Relaxed structures: Al0.375Ga0.625P/Al0.5625Ga0.4375P on Al0.5625Ga0.4375P(001)

Each layer is strained to the substrate's lattice, and an alloy is one quasirandom cell.

Bulk Al0.375Ga0.625P, strained in its (001) plane (Al0.375Ga0.625P), relaxed in r2SCAN+rVV10:
{"group": "Pm", "cell": {"a": 7.709, "b": 7.709, "c": 10.887, "beta": 90.0}, "sites": [["Al", "1a", 0.0001, 0, 0.563], ["Al", "1b", 0.5, 0.5, 0.5626], ["Al", "1b", 0.9996, 0.5, 0.0622], ["Al", "1b", 0.9999, 0.5, 0.5628], ["Al", "2c", 0.2501, 0.2497, 0.3124], ["Ga", "1a", 0.5003, 0, 0.5629], ["Ga", "1a", 0.5004, 0, 0.0622], ["Ga", "1a", 0.9997, 0, 0.0621], ["Ga", "1b", 0.5004, 0.5, 0.0621], ["Ga", "2c", 0.2503, 0.2498, 0.8128], ["Ga", "2c", 0.7496, 0.2497, 0.3121], ["Ga", "2c", 0.7497, 0.2498, 0.8129], ["P", "1a", 0.2501, 0, 0.9377], ["P", "1a", 0.2502, 0, 0.4377], ["P", "1a", 0.75, 0, 0.4376], ["P", "1a", 0.75, 0, 0.9375], ["P", "1b", 0.2499, 0.5, 0.4375], ["P", "1b", 0.2502, 0.5, 0.9376], ["P", "1b", 0.7498, 0.5, 0.9373], ["P", "1b", 0.75, 0.5, 0.4374], ["P", "2c", 0.4999, 0.25, 0.187], ["P", "2c", 0.5002, 0.2499, 0.6877], ["P", "2c", 0.9998, 0.25, 0.6879], ["P", "2c", 0.9999, 0.2498, 0.1872]]}

A superlattice of the two layers (22 Al, 26 Ga and 48 P atoms), relaxed in r2SCAN:
96
Lattice="7.7089 0 0 0 7.7089 0 0 0 32.6968" pbc="T T T"
Ga 0 3.858 0.676
Ga 3.854 3.858 0.677
Al 0 7.706 0.677
Ga 3.854 7.706 0.677
P 1.929 0 2.038
P 5.78 0 2.038
P 1.928 3.854 2.036
P 5.781 3.854 2.036
Al 1.929 1.928 3.401
Al 5.779 1.928 3.401
Ga 1.93 5.779 3.398
Ga 5.779 5.779 3.398
P 0 1.927 4.763
P 3.854 1.929 4.766
P 0 5.782 4.762
P 3.854 5.781 4.764
Al 3.854 0.001 6.129
Al 0 3.855 6.125
Ga 3.854 3.857 6.128
Al 0 7.708 6.128
P 1.928 3.856 7.487
P 5.781 3.856 7.487
P 1.927 7.707 7.489
P 5.782 7.707 7.489
Ga 1.929 1.93 8.849
Ga 5.78 1.93 8.849
Ga 1.929 5.779 8.85
Ga 5.78 5.779 8.85
P 0 1.928 10.207
P 3.854 1.928 10.209
P 0 5.78 10.204
P 3.854 5.781 10.206
Ga 0 3.858 11.563
Ga 3.854 3.858 11.564
Al 0 7.706 11.565
Ga 3.854 7.706 11.564
P 1.929 0 12.926
P 5.78 0 12.926
P 1.928 3.854 12.924
P 5.781 3.854 12.924
Al 1.929 1.928 14.288
Al 5.779 1.928 14.288
Ga 1.93 5.779 14.285
Ga 5.779 5.779 14.285
P 0 1.927 15.65
P 0 5.782 15.649
P 3.854 1.929 15.653
P 3.854 5.781 15.651
Al -0.001 3.856 17.013
Ga 3.857 3.857 17.017
Al 3.856 7.708 17.017
Al 7.708 7.707 17.016
P 5.782 -0.001 18.381
P 1.927 3.855 18.376
P 5.783 3.855 18.377
P 1.927 7.707 18.38
Al 1.929 1.93 19.741
Ga 5.78 1.931 19.742
Ga 1.929 5.777 19.743
Ga 5.78 5.778 19.742
P 3.855 1.928 21.105
P 7.708 1.929 21.103
P 3.855 5.782 21.104
P 7.708 5.781 21.102
Al 3.856 -0.001 22.467
Al 7.707 0 22.467
Ga 3.856 3.857 22.463
Ga 7.707 3.857 22.464
P 1.928 0 23.829
P 1.927 3.855 23.827
P 5.781 3.854 23.829
P 5.781 7.707 23.832
Al 1.928 1.929 25.194
Al 5.781 1.928 25.196
Al 1.927 5.78 25.192
Ga 5.78 5.778 25.194
P 0 1.928 26.561
P 3.855 1.929 26.562
P 3.854 5.781 26.56
P 7.708 5.781 26.559
Al -0.001 3.856 27.924
Ga 3.857 3.857 27.928
Al 3.856 7.708 27.928
Al 7.708 7.707 27.926
P 5.782 -0.001 29.292
P 1.927 3.855 29.287
P 5.783 3.855 29.288
P 1.927 7.707 29.29
Al 1.929 1.93 30.652
Ga 5.78 1.931 30.652
Ga 1.929 5.777 30.654
Ga 5.78 5.778 30.652
P 3.855 1.928 32.016
P 7.708 1.929 32.014
P 3.855 5.782 32.014
P 7.708 5.781 32.013
